Relaxed surfaces of Ac2MgGeO6 (R32)

Miller indices refer to the conventional cell with roughly a = 5.6 Å, c = 27.2 Å. A slab's termination, or an adsorbate's site, needn't be the most stable one. Unless it was free, the lattice is the bulk crystal's, which may come from another functional.

A (10-11) slab (24 Ac, 12 Ge, 12 Mg and 72 O atoms), relaxed in r2SCAN with the first 48 atoms held:
120
Lattice="5.5866 0 0 0 18.5236 0 0 0 30.0926" pbc="T T F"
O 4.257 0.401 12.551
O 1.463 9.663 12.551
Ac 0 5.052 12.664
O 2.576 5.052 12.664
Ac 2.793 14.314 12.664
O 5.369 14.314 12.664
O 1.463 0.441 12.778
O 4.257 9.703 12.778
Ge 0 1.693 13.258
Ge 2.793 10.955 13.258
O 4.179 2.807 13.727
O 1.386 12.069 13.727
O 0.136 7.681 13.77
O 2.929 16.943 13.77
Ac 2.793 7.398 13.887
Ac 0 16.66 13.887
O 1.272 2.848 13.959
O 4.065 12.11 13.959
Mg 2.793 4.196 14.453
Mg 0 13.458 14.453
O 4.299 5.441 14.861
O 1.505 14.702 14.861
Ac 2.793 0.842 15.046
O 5.453 0.842 15.046
Ac 0 10.104 15.046
O 2.66 10.104 15.046
O 1.505 5.506 15.232
O 4.299 14.768 15.232
Mg 0 6.75 15.639
Mg 2.793 16.012 15.639
O 4.065 8.099 16.134
O 1.272 17.361 16.134
Ac 0 3.549 16.206
Ac 2.793 12.81 16.206
O 2.929 3.266 16.322
O 0.136 12.528 16.322
O 1.386 8.14 16.365
O 4.179 17.402 16.365
Ge 2.793 9.253 16.835
Ge 0 18.515 16.835
O 1.463 1.244 17.315
O 4.257 10.505 17.315
Ac 2.793 5.895 17.428
O 5.369 5.895 17.428
Ac 0 15.156 17.428
O 2.576 15.156 17.428
O 4.257 1.284 17.542
O 1.463 10.546 17.542
O 2.486 13.946 7.836
O 3.062 18.095 7.771
O 0.59 8.799 7.971
Ac 0.138 13.703 8.057
O 4.024 11.037 8.641
Ge 2.783 0.937 8.74
Ge 5.534 10.179 8.733
O 1.292 1.79 8.954
O 0.178 16.039 8.972
O 3.194 7.14 9.143
O 1.121 11.461 9.087
Ac 2.791 15.95 9.097
O 4.14 1.915 9.232
Ac 5.506 6.59 9.172
Mg 2.81 12.626 9.482
Mg 0.015 3.243 9.707
O 4.374 13.741 10.037
O 1.345 4.644 10.097
Ac 2.715 9.182 10.2
Ac 5.568 18.455 10.307
O 2.636 0.012 10.399
O 4.299 4.621 10.412
O 5.353 9.449 10.43
O 1.527 13.901 10.437
Mg 2.778 5.899 10.715
Mg 0.019 15.167 10.863
O 1.211 7.315 11.294
Ac 2.785 2.826 11.395
O 4.06 16.503 11.377
O 2.934 11.691 11.544
Ac 0.008 11.983 11.52
O 0.141 2.397 11.556
O 1.387 16.55 11.616
O 4.183 7.287 11.658
Ge 5.55 8.437 12.108
Ge 2.786 17.688 12.104
Ge 2.786 2.52 17.989
Ge 5.55 11.771 17.985
O 4.183 12.921 18.434
O 1.387 3.658 18.477
O 2.934 8.517 18.549
O 0.141 17.812 18.536
Ac 0.008 8.225 18.572
O 4.06 3.706 18.715
Ac 2.785 17.383 18.697
O 1.211 12.893 18.799
Mg 0.019 5.041 19.23
Mg 2.778 14.31 19.377
O 2.636 1.673 19.694
O 1.527 6.308 19.656
O 5.353 10.759 19.662
O 4.299 15.588 19.68
Ac 5.568 1.753 19.786
Ac 2.715 11.027 19.893
O 1.345 15.565 19.996
O 4.374 6.468 20.056
Mg 0.015 16.966 20.386
Mg 2.81 7.583 20.611
O 3.194 13.068 20.95
Ac 5.506 13.619 20.921
O 4.14 18.294 20.86
Ac 2.791 4.258 20.995
O 1.121 8.748 21.006
O 0.178 4.169 21.121
O 1.292 18.419 21.139
Ge 2.783 0.748 21.352
Ge 5.534 10.029 21.36
O 4.024 9.172 21.452
Ac 0.138 6.506 22.036
O 0.59 11.409 22.121
O 3.062 2.114 22.322
O 2.486 6.262 22.257

A (10-11) slab (12 Ac, 6 Ge, 6 Mg and 36 O atoms), relaxed in r2SCAN with the first 24 atoms held:
60
Lattice="5.5866 0 0 -2.7933 9.2618 0 0 0 29.9789" pbc="T T F"
O 4.257 0.401 12.551
Ac 0 5.052 12.664
O 2.576 5.052 12.664
O 1.463 0.441 12.778
Ge 0 1.693 13.258
O 4.179 2.807 13.727
O 0.136 7.681 13.77
Ac 2.793 7.398 13.887
O 1.272 2.848 13.959
Mg 2.793 4.196 14.453
O -1.288 5.441 14.861
O -0.133 0.842 15.046
Ac 2.793 0.842 15.046
O 1.505 5.506 15.232
Mg 0 6.75 15.639
O -1.522 8.099 16.134
Ac 0 3.549 16.206
O 2.929 3.266 16.322
O 1.386 8.14 16.365
Ge 2.793 9.253 16.835
O 1.463 1.244 17.315
O -0.217 5.895 17.428
Ac 2.793 5.895 17.428
O 4.257 1.284 17.542
O -0.299 4.698 7.827
O 0.439 8.852 7.823
Ac 2.932 4.465 8.059
Ge 2.731 0.95 8.712
O 1.191 1.762 8.703
O 2.992 6.77 8.948
O 3.907 2.219 9.051
Ac -0.004 6.689 9.104
Mg 0.013 3.373 9.472
O 1.565 4.503 10.038
Ac 2.76 9.231 10.315
O 2.639 0.181 10.399
O -1.276 4.638 10.429
Mg 2.812 5.918 10.86
O 1.266 7.3 11.323
O 0.125 2.359 11.494
Ac 2.801 2.739 11.547
O -1.395 7.35 11.525
Ge -0.007 8.44 12.127
Ge 2.775 2.532 18.004
O 1.385 3.701 18.362
O 2.934 8.491 18.499
O 4.03 3.708 18.702
Ac -0.017 8.107 18.761
Mg -0.023 5.049 19.371
O 2.617 1.721 19.699
O 1.509 6.316 19.672
Ac -0.035 1.772 19.833
O -1.441 6.318 19.988
Mg 2.803 7.701 20.391
O 0.372 3.815 20.926
Ac 2.702 4.304 20.931
O 1.325 9.019 20.858
O -1.481 9.153 21.131
Ge 2.786 0.775 21.359
O 3.136 2.157 22.277

A (01-18) slab (16 Ac, 8 Ge, 8 Mg and 48 O atoms), relaxed in r2SCAN with the first 32 atoms held:
80
Lattice="5.5866 0 0 0 15.7998 0 0 0 27.0628" pbc="T T F"
Ac 2.793 15.689 11.986
Ge 0 1.964 12.127
Ac 2.793 3.945 12.135
O 5.453 3.945 12.135
Ge 0 5.925 12.143
O 0.136 7.774 12.078
Mg 0 9.862 12.123
Ac 2.793 11.845 12.135
O 5.369 11.845 12.135
Mg 0 13.828 12.147
O 0.136 0.116 12.192
Ac 2.793 8 12.284
O 4.179 5.975 13.35
O 1.505 10.023 13.423
O 1.463 2.064 13.465
O 1.272 5.783 13.486
O 4.257 1.875 13.598
O 4.299 9.716 13.64
O 4.065 13.955 13.577
O 1.386 13.763 13.713
Ac 0 11.738 14.778
Ge 2.793 1.975 14.935
O 2.929 3.823 14.871
Mg 2.793 5.911 14.916
Ac 0 7.894 14.928
O 2.576 7.894 14.928
Mg 2.793 9.877 14.939
Ge 2.793 13.814 14.92
Ac 0 15.794 14.928
O 2.66 15.794 14.928
O 2.929 11.965 14.984
Ac 0 4.05 15.077
O 4.188 9.741 8.145
O 4.674 1.963 8.248
O 0.862 5.804 8.222
O 0.86 13.77 8.234
O 2.997 7.348 8.963
O 2.833 4.084 9.228
Ge 2.319 5.785 9.229
Ac 5.394 7.809 9.218
Ac 0.024 15.781 9.24
Mg 2.985 1.939 9.297
Ac 5.448 3.823 9.328
Ge 3.001 10.076 9.35
Mg 2.59 13.888 9.306
O 2.578 0.066 9.373
O 2.876 11.837 9.378
Ac 0.011 12.047 9.393
O 1.385 9.698 10.022
O 4.334 13.954 10.462
O 1.255 2.139 10.72
O 4.493 5.885 10.67
O 3.978 9.7 10.826
O 1.617 5.878 10.906
O 4.122 1.982 10.987
O 1.583 13.677 10.988
O 1.329 1.956 16.075
O 4.376 6.061 16.075
O 1.185 10.039 16.236
O 4.41 13.861 16.157
O 4.049 1.8 16.342
O 1.7 13.854 16.393
O 1.541 5.785 16.601
O 4.178 10.041 17.041
Ac 2.655 0.116 17.735
O 5.372 3.873 17.69
Ac 2.804 7.692 17.67
O 0.083 7.902 17.685
Ge 0.208 9.663 17.713
Mg 0.192 2 17.766
Ac 2.817 3.958 17.823
Mg 5.383 5.85 17.757
Ac 2.601 11.929 17.844
Ge 5.112 13.954 17.834
O 0.04 15.655 17.835
O 0.204 12.39 18.1
O 1.88 1.976 18.815
O 3.653 5.969 18.829
O 3.656 13.934 18.841
O 1.394 9.997 18.918

A (10-17) slab (16 Ac, 8 Ge, 8 Mg and 48 O atoms), relaxed in r2SCAN with the first 29 atoms held:
80
Lattice="5.5866 0 0 -2.7933 14.5128 0 0 0 27.8892" pbc="T T F"
O 1.386 2.607 11.705
O 2.929 9.652 11.832
Mg 0 1.082 12.07
O 1.505 14.096 12.342
O -0.133 6.986 12.461
Ac 2.793 6.986 12.461
O -1.288 14.389 12.579
Mg 0 12.89 12.852
O 2.929 4.32 13.089
O 1.386 11.365 13.216
Ac 0 4.184 13.363
O -1.522 11.548 13.364
Ge 2.793 10.217 13.594
O 1.463 8.778 13.908
O -0.217 1.611 13.981
Ac 2.793 1.611 13.981
O -1.33 8.957 14.053
Ge 0 7.518 14.368
O 1.272 6.187 14.598
Ac 2.793 13.552 14.599
O 4.179 6.37 14.745
O 0.136 13.415 14.873
Mg 2.793 4.846 15.11
O 1.505 3.346 15.383
Ac 0 10.749 15.501
O 2.66 10.749 15.501
O 4.299 3.639 15.619
Mg 0 2.14 15.892
O 0.136 8.084 16.13
O -0.174 1.421 7.634
O 2.505 8.096 7.828
Ac 0.129 8.686 8.154
Ge -2.778 14.434 8.462
O -1.37 13.407 8.565
O 0.089 5.867 8.727
Ac 2.77 5.981 8.787
O 1.432 13.39 8.839
Mg -0.023 11.919 9.032
O -1.251 10.332 9.226
O 1.357 10.448 9.437
Ac 0.017 3.156 9.45
O 2.659 3.416 9.464
Mg 2.832 9.157 9.623
O 0.193 0.665 10.124
O -1.378 7.64 10.137
O 1.282 7.75 10.284
Ac 2.788 0.372 10.42
Ge -0.011 6.428 10.576
O 4.246 5.092 10.875
Ac 2.781 12.229 10.875
O -0.216 12.324 10.948
O 1.427 5.233 11.01
Ge 2.79 3.737 11.321
O 4.108 2.452 11.506
Ac -0.002 9.761 11.675
O 1.376 0.609 16.245
O 4.085 0.765 16.414
Ac 2.784 7.955 16.585
Ge -0.015 13.996 16.634
O -1.329 12.518 16.894
O 2.624 5.293 17.051
O 1.448 12.643 17.051
Ac 0.008 5.494 17.186
Ge 2.769 11.279 17.512
Ac 2.802 2.927 17.596
O -1.409 10.088 17.769
O 0.172 2.577 17.852
O 1.32 10.174 17.856
Mg 0.002 8.491 18.169
O 4.199 7.157 18.359
Ac -0.019 0.1 18.524
O 1.41 7.229 18.466
O -0.108 14.244 18.514
Mg 2.774 5.895 19.008
Ac -0.078 11.849 19.067
O 4.224 4.322 19.234
O 2.926 12.106 19.184
O 1.448 4.291 19.455
Ge 0.025 3.29 19.553
O -0.146 1.762 20.341

A (11-20) slab (16 Ac, 8 Ge, 8 Mg and 48 O atoms), relaxed in r2SCAN with the first 32 atoms held:
80
Lattice="9.6738 0 0 -3.2262 9.1226 0 0 0 26.8957" pbc="T T F"
O 4.837 0 11.806
O -1.613 4.561 11.89
Ac 0 0 12.023
Mg 3.211 1.136 12.023
Ac 6.276 2.22 12.023
Ge 0.008 3.424 12.023
Ac 3.224 4.561 12.023
Ge 6.439 5.698 12.023
Ac 0.171 6.903 12.023
Mg 3.237 7.987 12.023
O 1.481 2.304 12.159
O 4.967 6.818 12.159
O 5.78 4.52 13.295
O 0.668 4.602 13.295
O 7.315 0.181 13.409
O -0.867 8.942 13.409
O 4.093 2.103 13.529
O -0.845 2.389 13.487
O -2.381 6.733 13.487
O 2.354 7.019 13.529
O 3.224 4.561 14.599
O 0 0 14.683
Ac 4.837 0 14.817
Ge 8.052 1.137 14.817
Ac 1.784 2.342 14.817
Mg 4.85 3.426 14.817
Ac -1.613 4.561 14.817
Mg 1.598 5.697 14.817
Ac 4.663 6.781 14.817
Ge -1.605 7.985 14.817
O 6.58 2.257 14.952
O -0.133 6.865 14.952
O 3.781 1.8 8.078
O 2.666 7.323 8.078
O -0.644 2.456 8.243
O 7.092 6.666 8.243
O 3.224 4.561 9.004
Ac 1.795 2.32 9.115
Mg 4.707 3.232 9.141
Mg 1.741 5.89 9.141
Ac 4.652 6.803 9.115
O 0 0 9.238
Ac 4.837 0 9.173
O 6.579 2.277 9.279
Ac -1.613 4.561 9.273
O -0.132 6.845 9.279
Ge 8.207 1.332 9.352
Ge -1.76 7.79 9.352
O 2.337 0.02 10.272
O 4.11 9.103 10.272
O 0.666 4.342 10.509
O 5.782 4.78 10.509
O 3.997 2.494 10.807
O 2.451 6.629 10.807
O 8.761 2.141 10.926
O -2.314 6.981 10.926
O 2.351 0.087 15.979
O 0.728 4.35 15.998
O 5.72 4.773 15.998
O 4.097 9.036 15.979
O 8.816 2.204 16.396
O -2.368 6.918 16.396
O 3.945 2.489 16.544
O 2.503 6.633 16.544
O 4.837 0 17.509
Ge 0.131 3.607 17.504
O -1.613 4.561 17.498
Ge 6.316 5.516 17.504
Mg 3.067 0.98 17.649
Ac 6.399 2.147 17.646
Ac 0.049 6.975 17.646
Mg 3.38 8.143 17.649
O 1.391 2.324 17.742
Ac 3.224 4.561 17.664
O 5.057 6.799 17.742
Ac 0 0 17.767
O 5.583 4.338 18.639
O 0.865 4.784 18.639
O 7.541 0.432 18.719
O -1.094 8.69 18.719
